Relaxed structures: P-3m1 SiTe2(0001) on R-3m RbYS2(10-14)

12 cells of SiTe2(0001) on 4 of RbYS2(10-14), with [5-1-40] along [3-2-1-1]; the film is strained by −0.2% and −2.7% in the plane and +1.9% along its normal. The learned potential PET-MAD placed the film on the substrate, for up to three pairs of terminations. DFT then relaxed up to 6 Å on each side of the interface, with the rest of the substrate held and the rest of the film rigid, and the same atoms of each slab alone.

The interface (28 Rb, 56 S, 24 Si, 48 Te and 28 Y atoms), relaxed in r2SCAN+rVV10:
184
Lattice="4.0475 8.9362 0 -12.1425 8.9362 0 0 0 44.8" pbc="T T F"
Rb -8.089 6.787 6.564
Rb -4.042 6.787 6.564
Rb 0.006 6.787 6.564
S -10.117 9.468 6.606
S -6.069 9.468 6.606
S -2.022 9.468 6.606
S 2.026 9.468 6.606
Rb -8.089 15.723 6.564
Y 0 2.256 7.04
S -2.022 4.167 7.03
Y -8.095 11.192 7.04
Y -4.048 11.192 7.04
Y 0 11.192 7.04
S -10.117 13.103 7.03
S -6.07 13.103 7.03
S -2.022 13.103 7.03
S 0.001 2.355 9.679
S -8.095 11.291 9.679
S -4.047 11.291 9.679
S 0.001 11.291 9.679
Y -2.024 4.265 9.788
Rb -10.117 8.656 9.781
Rb -6.069 8.656 9.781
Rb -2.022 8.656 9.781
Rb 2.026 8.656 9.781
Y -10.12 13.201 9.788
Y -6.072 13.201 9.788
Y -2.024 13.201 9.788
S -8.095 6.103 10.002
S -4.048 6.103 10.002
S 0 6.103 10.002
S -8.095 15.039 10.002
S -2.024 4.202 12.569
S -10.119 13.138 12.569
S -6.071 13.138 12.569
S -2.024 13.138 12.569
Rb 0 1.603 12.793
Y -8.095 6.071 12.793
Y -4.048 6.071 12.793
Y 0 6.071 12.793
Rb -8.095 10.54 12.793
Rb -4.048 10.54 12.793
Rb 0 10.54 12.793
Y -8.095 15.008 12.793
S -10.119 7.941 13.017
S -6.071 7.941 13.017
S -2.024 7.941 13.017
S 2.024 7.941 13.017
S -8.095 6.035 15.557
S -4.048 6.035 15.557
S 0 6.035 15.557
S -8.095 14.971 15.557
Rb -2.024 3.437 15.78
Y -10.119 7.905 15.78
Y -6.071 7.905 15.78
Y -2.024 7.905 15.78
Y 2.024 7.905 15.78
Rb -10.119 12.373 15.78
Rb -6.071 12.373 15.78
Rb -2.024 12.373 15.78
S 0 0.838 16.004
S -8.095 9.774 16.004
S -4.048 9.774 16.004
S 0 9.774 16.004
S -10.119 7.868 18.544
S -6.071 7.868 18.544
S -2.024 7.868 18.544
S 2.024 7.868 18.544
Y 0 0.802 18.768
Rb -4.048 5.27 18.768
Rb 0 5.27 18.768
Y -8.095 9.738 18.768
Y -4.048 9.738 18.768
Y 0 9.738 18.768
Rb -8.095 14.206 18.768
Rb -4.047 14.206 18.768
S -2.024 2.671 18.992
S -10.119 11.607 18.992
S -6.071 11.607 18.992
S -2.024 11.607 18.992
S 0 9.698 21.537
S -0.001 0.759 21.553
S -8.093 9.698 21.556
S -4.044 9.702 21.556
Y -2.018 2.608 21.765
Rb -6.062 7.136 21.756
Rb -2.035 7.129 21.773
Rb 2.03 7.127 21.758
Y -10.123 11.538 21.766
Y -6.071 11.537 21.766
Y -2.02 11.547 21.759
Rb -6.07 16.077 21.773
S -4.04 4.501 21.909
S -0.001 4.507 21.912
S -8.093 13.439 21.903
S -4.048 13.445 21.896
S -2.018 2.666 24.521
S -10.124 11.609 24.513
S -6.065 11.629 24.526
S -2.023 11.621 24.51
Y -8.096 13.499 24.546
Y -4.041 13.518 24.535
Y -4.038 4.554 24.571
Y -0.007 4.562 24.572
Rb -0.008 8.99 24.784
S -6.048 6.327 24.905
S 2.017 6.307 24.931
Rb 0.014 0.053 24.99
S -2.03 6.316 24.966
Rb -8.083 9.02 24.989
Rb -4.056 9.046 24.985
S -6.069 15.253 24.95
Te -0.231 5.384 28.247
Te -0.596 1.68 28.313
Te -3.689 3.937 28.261
Te -3.352 7.656 28.346
Te 0.067 9.137 28.343
Te -3.018 11.35 28.348
Te -9.333 12.097 28.312
Te -8.992 15.843 28.328
Te -6.772 6.148 28.363
Te -9.739 8.392 28.375
Te -6.354 9.84 28.378
Te -6.02 13.577 28.359
Si -1.51 3.664 29.861
Si 1.859 5.121 29.897
Si -4.59 5.875 29.937
Si -1.194 7.374 29.918
Si -0.862 11.097 29.922
Si -7.603 8.095 30.026
Si 2.211 8.849 29.957
Si -4.218 9.58 30.006
Si -10.629 10.336 29.971
Si -7.255 11.832 29.987
Si -3.902 13.315 30.02
Si -6.937 15.548 29.999
Te 0.598 3.374 31.533
Te -2.421 5.584 31.504
Te 0.932 7.062 31.529
Te 1.281 10.851 31.512
Te -5.474 7.808 31.621
Te -2.062 9.316 31.575
Te -8.505 10.071 31.606
Te -5.136 11.532 31.622
Te -1.734 13.037 31.575
Te -8.194 13.786 31.591
Te -4.847 15.278 31.639
Te -7.829 17.527 31.609
Te -0.615 1.631 35.092
Te -3.65 3.865 35.092
Te -0.277 5.354 35.092
Te -6.686 6.099 35.092
Te 3.096 6.844 35.092
Te -3.313 7.588 35.092
Te -9.722 8.333 35.092
Te 0.06 9.078 35.092
Te -6.349 9.822 35.092
Te -2.976 11.312 35.092
Te -9.384 12.056 35.092
Te -6.011 13.546 35.092
Si -1.517 3.596 36.738
Si 1.856 5.085 36.738
Si -4.553 5.83 36.738
Si -1.18 7.319 36.738
Si -7.588 8.064 36.738
Si 2.193 8.808 36.738
Si -4.216 9.553 36.738
Si -10.624 10.298 36.738
Si -0.843 11.042 36.738
Si -7.251 11.787 36.738
Si -3.878 13.276 36.738
Si -6.914 15.51 36.738
Te 0.618 3.342 38.367
Te -2.417 5.576 38.367
Te 0.956 7.066 38.367
Te -5.453 7.81 38.367
Te -2.08 9.3 38.367
Te -8.489 10.044 38.367
Te 1.293 10.789 38.367
Te -5.116 11.534 38.367
Te -1.743 13.023 38.367
Te -8.151 13.768 38.367
Te -4.778 15.257 38.367
Te -7.814 17.491 38.367

The strained slab of P-3m1 SiTe2(0001) alone (24 Si and 48 Te atoms), relaxed in r2SCAN+rVV10:
72
Lattice="4.0475 8.9362 0 -12.1425 8.9362 0 0 0 23.04" pbc="T T F"
Te -0.621 1.679 6.495
Te -3.657 3.913 6.497
Te -0.283 5.403 6.496
Te -6.692 6.147 6.495
Te 3.089 6.892 6.497
Te -3.319 7.637 6.495
Te -9.728 8.382 6.496
Te 0.054 9.126 6.495
Te -6.355 9.87 6.495
Te -2.981 11.36 6.497
Te -9.391 12.105 6.496
Te -6.018 13.595 6.496
Si -1.525 3.638 8.116
Si 1.847 5.127 8.116
Si -4.561 5.873 8.116
Si -1.188 7.362 8.116
Si -7.597 8.106 8.116
Si 2.185 8.851 8.116
Si -4.224 9.595 8.116
Si -10.633 10.34 8.116
Si -0.85 11.084 8.116
Si -7.259 11.83 8.116
Si -3.887 13.32 8.116
Si -6.922 15.554 8.116
Te 0.6 3.36 9.738
Te -2.436 5.594 9.737
Te 0.937 7.083 9.736
Te -5.472 7.828 9.738
Te -2.098 9.317 9.737
Te -8.507 10.062 9.736
Te 1.275 10.806 9.737
Te -5.134 11.551 9.737
Te -1.761 13.04 9.735
Te -8.17 13.786 9.736
Te -4.797 15.275 9.738
Te -7.833 17.509 9.737
Te -0.631 1.615 13.2
Te -3.667 3.849 13.2
Te -0.294 5.338 13.2
Te -6.703 6.083 13.2
Te 3.079 6.828 13.2
Te -3.33 7.572 13.2
Te -9.738 8.317 13.2
Te 0.043 9.062 13.2
Te -6.365 9.806 13.2
Te -2.992 11.296 13.2
Te -9.401 12.041 13.2
Te -6.028 13.53 13.2
Si -1.534 3.58 14.846
Si 1.839 5.069 14.846
Si -4.569 5.814 14.846
Si -1.197 7.303 14.846
Si -7.605 8.048 14.846
Si 2.176 8.792 14.846
Si -4.232 9.537 14.846
Si -10.641 10.282 14.846
Si -0.859 11.026 14.846
Si -7.268 11.771 14.846
Si -3.895 13.261 14.846
Si -6.93 15.495 14.846
Te 0.602 3.326 16.475
Te -2.434 5.56 16.475
Te 0.939 7.05 16.475
Te -5.47 7.794 16.475
Te -2.097 9.284 16.475
Te -8.505 10.028 16.475
Te 1.276 10.773 16.475
Te -5.132 11.518 16.475
Te -1.759 13.007 16.475
Te -8.168 13.752 16.475
Te -4.795 15.241 16.475
Te -7.83 17.475 16.475
